Relaxed structures: KHBr2

In KHBr2, one Br atom in 16 was replaced by S, Cl or Se. All runs used one cell of 32 atoms, in which the atoms and the lattice relaxed.

KHBr2 (I4/mcm), relaxed in r2SCAN+rVV10 (our DFT code):
{"group": "I4/mcm", "cell": {"a": 7.298, "c": 7.965}, "sites": [["Br", "8h", 0.1648, 0.3352, 0], ["H", "4d", 0, 0.5, 0], ["K", "4a", 0, 0, 0.25]]}

KHBr2 (I4/mcm), relaxed in WC (SIESTA):
{"group": "I4/mcm", "cell": {"a": 7.164, "c": 8.225}, "sites": [["Br", "8h", 0.1688, 0.3312, 0], ["H", "4d", 0, 0.5, 0], ["K", "4a", 0, 0, 0.25]]}

S substituting for Br in KHBr2 (I4/mcm), 1 in 16, spin-polarized, relaxed in HSE06 (our DFT code):
{"group": "Imm2", "cell": {"a": 10.377, "b": 17.037, "c": 10.553}, "sites": [["Br", "2a", 0, 0, 0.3309], ["Br", "2a", 0, 0, 0.6533], ["Br", "2b", 0, 0.5, 0.6885], ["Br", "4c", 0.1633, 0.5, 0.0249], ["Br", "4c", 0.1645, 0, 0.9853], ["Br", "4d", 0, 0.2455, 0.1623], ["Br", "4d", 0, 0.2502, 0.8388], ["Br", "8e", 0.1635, 0.2514, 0.4966], ["H", "2a", 0, 0, 0.494], ["H", "2a", 0, 0, 0.9819], ["H", "2b", 0, 0.5, 0.0221], ["H", "2b", 0, 0.5, 0.4706], ["H", "4d", 0, 0.2474, 0.0095], ["H", "4d", 0, 0.2514, 0.4971], ["K", "8e", 0.2375, 0.3789, 0.7528], ["K", "8e", 0.2405, 0.1314, 0.7462], ["S", "2b", 0, 0.5, 0.3405]]}

S substituting for Br in KHBr2 (I4/mcm), 1 in 16, spin-polarized, relaxed in PBEsol (our DFT code):
{"group": "Imm2", "cell": {"a": 10.09, "b": 16.702, "c": 10.285}, "sites": [["Br", "2a", 0, 0, 0.3295], ["Br", "2a", 0, 0, 0.6619], ["Br", "2b", 0, 0.5, 0.6836], ["Br", "4c", 0.1683, 0.5, 0.0184], ["Br", "4c", 0.1699, 0, 0.9887], ["Br", "4d", 0, 0.243, 0.1676], ["Br", "4d", 0, 0.2479, 0.8358], ["Br", "8e", 0.1687, 0.2493, 0.5004], ["H", "2a", 0, 0, 0.4991], ["H", "2a", 0, 0, 0.9827], ["H", "2b", 0, 0.5, 0.0144], ["H", "2b", 0, 0.5, 0.4639], ["H", "4d", 0, 0.2453, 0.0031], ["H", "4d", 0, 0.249, 0.5005], ["K", "8e", 0.2417, 0.3777, 0.752], ["K", "8e", 0.2479, 0.3699, 0.2497], ["S", "2b", 0, 0.5, 0.3283]]}

S substituting for Br in KHBr2 (I4/mcm), 1 in 16, spin-polarized, relaxed in r2SCAN (our DFT code):
{"group": "Imm2", "cell": {"a": 10.267, "b": 16.613, "c": 10.441}, "sites": [["Br", "2a", 0, 0, 0.3154], ["Br", "2b", 0, 0.5, 0.3412], ["Br", "2b", 0, 0.5, 0.668], ["Br", "4c", 0.1654, 0, 0.9806], ["Br", "4c", 0.1668, 0.5, 0.0115], ["Br", "4d", 0, 0.2508, 0.1617], ["Br", "4d", 0, 0.2555, 0.8353], ["Br", "8e", 0.1656, 0.2494, 0.501], ["H", "2a", 0, 0, 0.534], ["H", "2a", 0, 0, 0.984], ["H", "2b", 0, 0.5, 0.0164], ["H", "2b", 0, 0.5, 0.502], ["H", "4d", 0, 0.2495, 0.5009], ["H", "4d", 0, 0.2534, 0.9949], ["K", "8e", 0.2413, 0.1216, 0.2478], ["K", "8e", 0.2467, 0.3693, 0.252], ["S", "2a", 0, 0, 0.6658]]}

S substituting for Br in KHBr2 (I4/mcm), 1 in 16, spin-polarized, relaxed in r2SCAN+rVV10 (our DFT code):
{"group": "Imm2", "cell": {"a": 10.171, "b": 16.194, "c": 10.339}, "sites": [["Br", "2a", 0, 0, 0.3173], ["Br", "2b", 0, 0.5, 0.3386], ["Br", "2b", 0, 0.5, 0.6682], ["Br", "4c", 0.1667, 0, 0.9837], ["Br", "4c", 0.1682, 0.5, 0.0096], ["Br", "4d", 0, 0.2512, 0.1627], ["Br", "4d", 0, 0.2556, 0.8336], ["Br", "8e", 0.1669, 0.2495, 0.5006], ["H", "2a", 0, 0, 0.5344], ["H", "2a", 0, 0, 0.9874], ["H", "2b", 0, 0.5, 0.0151], ["H", "2b", 0, 0.5, 0.501], ["H", "4d", 0, 0.2495, 0.5004], ["H", "4d", 0, 0.2537, 0.9954], ["K", "8e", 0.2427, 0.1219, 0.2478], ["K", "8e", 0.2484, 0.3699, 0.2515], ["S", "2a", 0, 0, 0.6678]]}

S substituting for Br in KHBr2 (I4/mcm), 1 in 16, spin-polarized, relaxed in HSE12s (our DFT code):
{"group": "Imm2", "cell": {"a": 10.347, "b": 16.981, "c": 10.512}, "sites": [["Br", "2a", 0, 0, 0.3112], ["Br", "2b", 0, 0.5, 0.3465], ["Br", "2b", 0, 0.5, 0.669], ["Br", "4c", 0.1634, 0, 0.9753], ["Br", "4c", 0.1645, 0.5, 0.0135], ["Br", "4d", 0, 0.2497, 0.1622], ["Br", "4d", 0, 0.2542, 0.8368], ["Br", "8e", 0.1635, 0.2485, 0.5045], ["H", "2a", 0, 0, 0.5309], ["H", "2a", 0, 0, 0.9782], ["H", "2b", 0, 0.5, 0.0169], ["H", "2b", 0, 0.5, 0.5081], ["H", "4d", 0, 0.2484, 0.5036], ["H", "4d", 0, 0.2525, 0.9871], ["K", "8e", 0.2357, 0.1214, 0.2468], ["K", "8e", 0.2377, 0.3688, 0.2541], ["S", "2a", 0, 0, 0.6607]]}

S substituting for Br in KHBr2 (I4/mcm), 1 in 16, spin-polarized, relaxed in WC (SIESTA):
{"group": "Imm2", "cell": {"a": 9.955, "b": 16.736, "c": 10.108}, "sites": [["Br", "2a", 0, 0, 0.3171], ["Br", "2b", 0, 0.5, 0.3336], ["Br", "2b", 0, 0.5, 0.6726], ["Br", "4c", 0.171, 0, 0.9849], ["Br", "4c", 0.1728, 0.5, 0.0086], ["Br", "4d", 0, 0.2523, 0.1675], ["Br", "4d", 0, 0.2568, 0.8294], ["Br", "8e", 0.1714, 0.2514, 0.4991], ["H", "2a", 0, 0, 0.5338], ["H", "2a", 0, 0, 0.9895], ["H", "2b", 0, 0.5, 0.015], ["H", "2b", 0, 0.5, 0.5008], ["H", "4d", 0, 0.2519, 0.4991], ["H", "4d", 0, 0.2547, 0.9977], ["K", "8e", 0.2427, 0.1229, 0.2483], ["K", "8e", 0.2465, 0.1291, 0.7499], ["S", "2a", 0, 0, 0.6743]]}

Cl substituting for Br in KHBr2 (I4/mcm), 1 in 16, relaxed in HSE06 (our DFT code):
{"group": "Imm2", "cell": {"a": 10.485, "b": 16.789, "c": 10.482}, "sites": [["Br", "2a", 0, 0, 0.1641], ["Br", "2a", 0, 0, 0.8392], ["Br", "2b", 0, 0.5, 0.8387], ["Br", "4c", 0.1619, 0.5, 0.4901], ["Br", "4c", 0.1621, 0, 0.5003], ["Br", "4d", 0, 0.2497, 0.6612], ["Br", "4d", 0, 0.2504, 0.3358], ["Br", "8e", 0.162, 0.2498, 0.0025], ["Cl", "2b", 0, 0.5, 0.1597], ["H", "2a", 0, 0, 0.0085], ["H", "2a", 0, 0, 0.5018], ["H", "2b", 0, 0.5, 0.0279], ["H", "2b", 0, 0.5, 0.4915], ["H", "4d", 0, 0.2496, 0.0019], ["H", "4d", 0, 0.2503, 0.4904], ["K", "8e", 0.238, 0.3765, 0.7503], ["K", "8e", 0.241, 0.1258, 0.7494]]}

Cl substituting for Br in KHBr2 (I4/mcm), 1 in 16, relaxed in PBEsol (our DFT code):
{"group": "Imm2", "cell": {"a": 10.25, "b": 16.383, "c": 10.251}, "sites": [["Br", "2a", 0, 0, 0.3418], ["Br", "2b", 0, 0.5, 0.3339], ["Br", "2b", 0, 0.5, 0.6667], ["Br", "4c", 0.1662, 0, 0.9962], ["Br", "4c", 0.1664, 0.5, 0.0012], ["Br", "4d", 0, 0.2503, 0.8323], ["Br", "4d", 0, 0.2511, 0.165], ["Br", "8e", 0.1664, 0.2511, 0.4992], ["Cl", "2a", 0, 0, 0.6631], ["H", "2a", 0, 0, 0.5194], ["H", "2a", 0, 0, 0.9971], ["H", "2b", 0, 0.5, 0.0029], ["H", "2b", 0, 0.5, 0.5004], ["H", "4d", 0, 0.2505, 0.9987], ["H", "4d", 0, 0.2513, 0.4991], ["K", "8e", 0.2467, 0.124, 0.2503], ["K", "8e", 0.2483, 0.1248, 0.748]]}

Cl substituting for Br in KHBr2 (I4/mcm), 1 in 16, relaxed in r2SCAN (our DFT code):
{"group": "Imm2", "cell": {"a": 10.381, "b": 16.331, "c": 10.383}, "sites": [["Br", "2a", 0, 0, 0.3354], ["Br", "2a", 0, 0, 0.6634], ["Br", "2b", 0, 0.5, 0.6576], ["Br", "4c", 0.1638, 0.5, 0.0055], ["Br", "4c", 0.1641, 0, 0.9984], ["Br", "4d", 0, 0.2491, 0.8378], ["Br", "4d", 0, 0.2499, 0.1657], ["Br", "8e", 0.164, 0.249, 0.5006], ["Cl", "2b", 0, 0.5, 0.3385], ["H", "2a", 0, 0, 0.4988], ["H", "2a", 0, 0, 0.9967], ["H", "2b", 0, 0.5, 0.0043], ["H", "2b", 0, 0.5, 0.4763], ["H", "4d", 0, 0.2488, 0.5007], ["H", "4d", 0, 0.2497, 0.0024], ["K", "8e", 0.2455, 0.3764, 0.7497], ["K", "8e", 0.2499, 0.3747, 0.2518]]}

Cl substituting for Br in KHBr2 (I4/mcm), 1 in 16, relaxed in r2SCAN+rVV10 (our DFT code):
{"group": "Imm2", "cell": {"a": 10.288, "b": 15.903, "c": 10.292}, "sites": [["Br", "2a", 0, 0, 0.3429], ["Br", "2b", 0, 0.5, 0.3349], ["Br", "2b", 0, 0.5, 0.6655], ["Br", "4c", 0.1651, 0, 0.9959], ["Br", "4c", 0.1653, 0.5, 0.0011], ["Br", "4d", 0, 0.2504, 0.833], ["Br", "4d", 0, 0.2514, 0.1634], ["Br", "8e", 0.1653, 0.2513, 0.499], ["Cl", "2a", 0, 0, 0.6637], ["H", "2a", 0, 0, 0.5236], ["H", "2a", 0, 0, 0.9971], ["H", "2b", 0, 0.5, 0.003], ["H", "2b", 0, 0.5, 0.5004], ["H", "4d", 0, 0.2506, 0.9983], ["H", "4d", 0, 0.2516, 0.4988], ["K", "8e", 0.2463, 0.1239, 0.2502], ["K", "8e", 0.2484, 0.1249, 0.7478]]}

Cl substituting for Br in KHBr2 (I4/mcm), 1 in 16, relaxed in HSE12s (our DFT code):
{"group": "Imm2", "cell": {"a": 10.449, "b": 16.743, "c": 10.447}, "sites": [["Br", "2a", 0, 0, 0.1646], ["Br", "2a", 0, 0, 0.8383], ["Br", "2b", 0, 0.5, 0.8379], ["Br", "4c", 0.1619, 0.5, 0.4895], ["Br", "4c", 0.1621, 0, 0.4989], ["Br", "4d", 0, 0.2498, 0.662], ["Br", "4d", 0, 0.2504, 0.3351], ["Br", "8e", 0.162, 0.2498, 0.0036], ["Cl", "2b", 0, 0.5, 0.1612], ["H", "2a", 0, 0, 0.0117], ["H", "2a", 0, 0, 0.5006], ["H", "2b", 0, 0.5, 0.031], ["H", "2b", 0, 0.5, 0.4911], ["H", "4d", 0, 0.2496, 0.0027], ["H", "4d", 0, 0.2503, 0.4872], ["K", "8e", 0.2353, 0.3764, 0.7503], ["K", "8e", 0.2381, 0.1257, 0.7495]]}

Cl substituting for Br in KHBr2 (I4/mcm), 1 in 16, relaxed in WC (SIESTA):
{"group": "Imm2", "cell": {"a": 10.098, "b": 16.413, "c": 10.103}, "sites": [["Br", "2a", 0, 0, 0.3311], ["Br", "2a", 0, 0, 0.6698], ["Br", "2b", 0, 0.5, 0.658], ["Br", "4c", 0.1691, 0.5, 0.0018], ["Br", "4c", 0.1693, 0, 0], ["Br", "4d", 0, 0.2481, 0.832], ["Br", "4d", 0, 0.2492, 0.1705], ["Br", "8e", 0.1693, 0.2485, 0.5014], ["Cl", "2b", 0, 0.5, 0.3319], ["H", "2a", 0, 0, 0.5004], ["H", "2a", 0, 0, 0.998], ["H", "2b", 0, 0.5, 0.0015], ["H", "2b", 0, 0.5, 0.4823], ["H", "4d", 0, 0.2482, 0.5015], ["H", "4d", 0, 0.249, 0.0006], ["K", "8e", 0.2465, 0.3759, 0.2524], ["K", "8e", 0.2477, 0.3754, 0.7498]]}

Se substituting for Br in KHBr2 (I4/mcm), 1 in 16, spin-polarized, relaxed in HSE06 (our DFT code):
{"group": "Imm2", "cell": {"a": 10.392, "b": 17.076, "c": 10.579}, "sites": [["Br", "2a", 0, 0, 0.3057], ["Br", "2b", 0, 0.5, 0.3472], ["Br", "2b", 0, 0.5, 0.6688], ["Br", "4c", 0.1632, 0, 0.9745], ["Br", "4c", 0.1643, 0.5, 0.0141], ["Br", "4d", 0, 0.2492, 0.1621], ["Br", "4d", 0, 0.255, 0.8386], ["Br", "8e", 0.1633, 0.2486, 0.5049], ["H", "2a", 0, 0, 0.5198], ["H", "2a", 0, 0, 0.9778], ["H", "2b", 0, 0.5, 0.0172], ["H", "2b", 0, 0.5, 0.5077], ["H", "4d", 0, 0.2484, 0.5043], ["H", "4d", 0, 0.2528, 0.9896], ["K", "8e", 0.2369, 0.1214, 0.2471], ["K", "8e", 0.2375, 0.368, 0.255], ["Se", "2a", 0, 0, 0.6615]]}

Se substituting for Br in KHBr2 (I4/mcm), 1 in 16, spin-polarized, relaxed in PBEsol (our DFT code):
{"group": "Imm2", "cell": {"a": 10.116, "b": 16.749, "c": 10.311}, "sites": [["Br", "2a", 0, 0, 0.3093], ["Br", "2b", 0, 0.5, 0.3399], ["Br", "2b", 0, 0.5, 0.6714], ["Br", "4c", 0.1681, 0, 0.9793], ["Br", "4c", 0.1697, 0.5, 0.0134], ["Br", "4d", 0, 0.2502, 0.1646], ["Br", "4d", 0, 0.2566, 0.8336], ["Br", "8e", 0.1683, 0.2495, 0.5013], ["H", "2a", 0, 0, 0.5198], ["H", "2a", 0, 0, 0.9838], ["H", "2b", 0, 0.5, 0.0187], ["H", "2b", 0, 0.5, 0.5027], ["H", "4d", 0, 0.2495, 0.5014], ["H", "4d", 0, 0.2538, 0.9964], ["K", "8e", 0.2422, 0.1219, 0.2482], ["K", "8e", 0.2473, 0.3684, 0.2528], ["Se", "2a", 0, 0, 0.6681]]}

Se substituting for Br in KHBr2 (I4/mcm), 1 in 16, spin-polarized, relaxed in r2SCAN (our DFT code):
{"group": "Imm2", "cell": {"a": 10.284, "b": 16.65, "c": 10.468}, "sites": [["Br", "2a", 0, 0, 0.3088], ["Br", "2b", 0, 0.5, 0.3424], ["Br", "2b", 0, 0.5, 0.6683], ["Br", "4c", 0.1653, 0, 0.9801], ["Br", "4c", 0.1665, 0.5, 0.012], ["Br", "4d", 0, 0.2497, 0.1621], ["Br", "4d", 0, 0.2555, 0.8362], ["Br", "8e", 0.1654, 0.2487, 0.5023], ["H", "2a", 0, 0, 0.5208], ["H", "2a", 0, 0, 0.9839], ["H", "2b", 0, 0.5, 0.0161], ["H", "2b", 0, 0.5, 0.5032], ["H", "4d", 0, 0.2486, 0.5021], ["H", "4d", 0, 0.2532, 0.9944], ["K", "8e", 0.2418, 0.1216, 0.2479], ["K", "8e", 0.2437, 0.3683, 0.2543], ["Se", "2a", 0, 0, 0.6648]]}

Se substituting for Br in KHBr2 (I4/mcm), 1 in 16, spin-polarized, relaxed in r2SCAN+rVV10 (our DFT code):
{"group": "Imm2", "cell": {"a": 10.195, "b": 16.228, "c": 10.362}, "sites": [["Br", "2a", 0, 0, 0.3314], ["Br", "2a", 0, 0, 0.6603], ["Br", "2b", 0, 0.5, 0.6893], ["Br", "4c", 0.1666, 0.5, 0.0167], ["Br", "4c", 0.1679, 0, 0.9895], ["Br", "4d", 0, 0.2444, 0.1654], ["Br", "4d", 0, 0.2502, 0.8369], ["Br", "8e", 0.1666, 0.2515, 0.4982], ["H", "2a", 0, 0, 0.4978], ["H", "2a", 0, 0, 0.9848], ["H", "2b", 0, 0.5, 0.0129], ["H", "2b", 0, 0.5, 0.4799], ["H", "4d", 0, 0.2467, 0.0048], ["H", "4d", 0, 0.2517, 0.4983], ["K", "8e", 0.2432, 0.3781, 0.7521], ["K", "8e", 0.2449, 0.1312, 0.7462], ["Se", "2b", 0, 0.5, 0.334]]}

Se substituting for Br in KHBr2 (I4/mcm), 1 in 16, spin-polarized, relaxed in HSE12s (our DFT code):
{"group": "Imm2", "cell": {"a": 10.362, "b": 17.022, "c": 10.541}, "sites": [["Br", "2a", 0, 0, 0.3054], ["Br", "2b", 0, 0.5, 0.347], ["Br", "2b", 0, 0.5, 0.6687], ["Br", "4c", 0.1633, 0, 0.9749], ["Br", "4c", 0.1643, 0.5, 0.013], ["Br", "4d", 0, 0.2491, 0.1631], ["Br", "4d", 0, 0.2546, 0.8376], ["Br", "8e", 0.1633, 0.2484, 0.5059], ["H", "2a", 0, 0, 0.5208], ["H", "2a", 0, 0, 0.9782], ["H", "2b", 0, 0.5, 0.0161], ["H", "2b", 0, 0.5, 0.5099], ["H", "4d", 0, 0.2483, 0.505], ["H", "4d", 0, 0.2526, 0.9863], ["K", "8e", 0.235, 0.3684, 0.2553], ["K", "8e", 0.2352, 0.1217, 0.2468], ["Se", "2a", 0, 0, 0.6623]]}

Se substituting for Br in KHBr2 (I4/mcm), 1 in 16, spin-polarized, relaxed in WC (SIESTA):
{"group": "Imm2", "cell": {"a": 9.98, "b": 16.789, "c": 10.142}, "sites": [["Br", "2a", 0, 0, 0.3084], ["Br", "2b", 0, 0.5, 0.336], ["Br", "2b", 0, 0.5, 0.6739], ["Br", "4c", 0.1709, 0, 0.9833], ["Br", "4c", 0.1725, 0.5, 0.0106], ["Br", "4d", 0, 0.2506, 0.1681], ["Br", "4d", 0, 0.2566, 0.8308], ["Br", "8e", 0.1711, 0.2495, 0.5009], ["H", "2a", 0, 0, 0.515], ["H", "2a", 0, 0, 0.9882], ["H", "2b", 0, 0.5, 0.0163], ["H", "2b", 0, 0.5, 0.5027], ["H", "4d", 0, 0.2496, 0.501], ["H", "4d", 0, 0.2541, 0.998], ["K", "8e", 0.2437, 0.1226, 0.2481], ["K", "8e", 0.2494, 0.3695, 0.2529], ["Se", "2a", 0, 0, 0.6685]]}
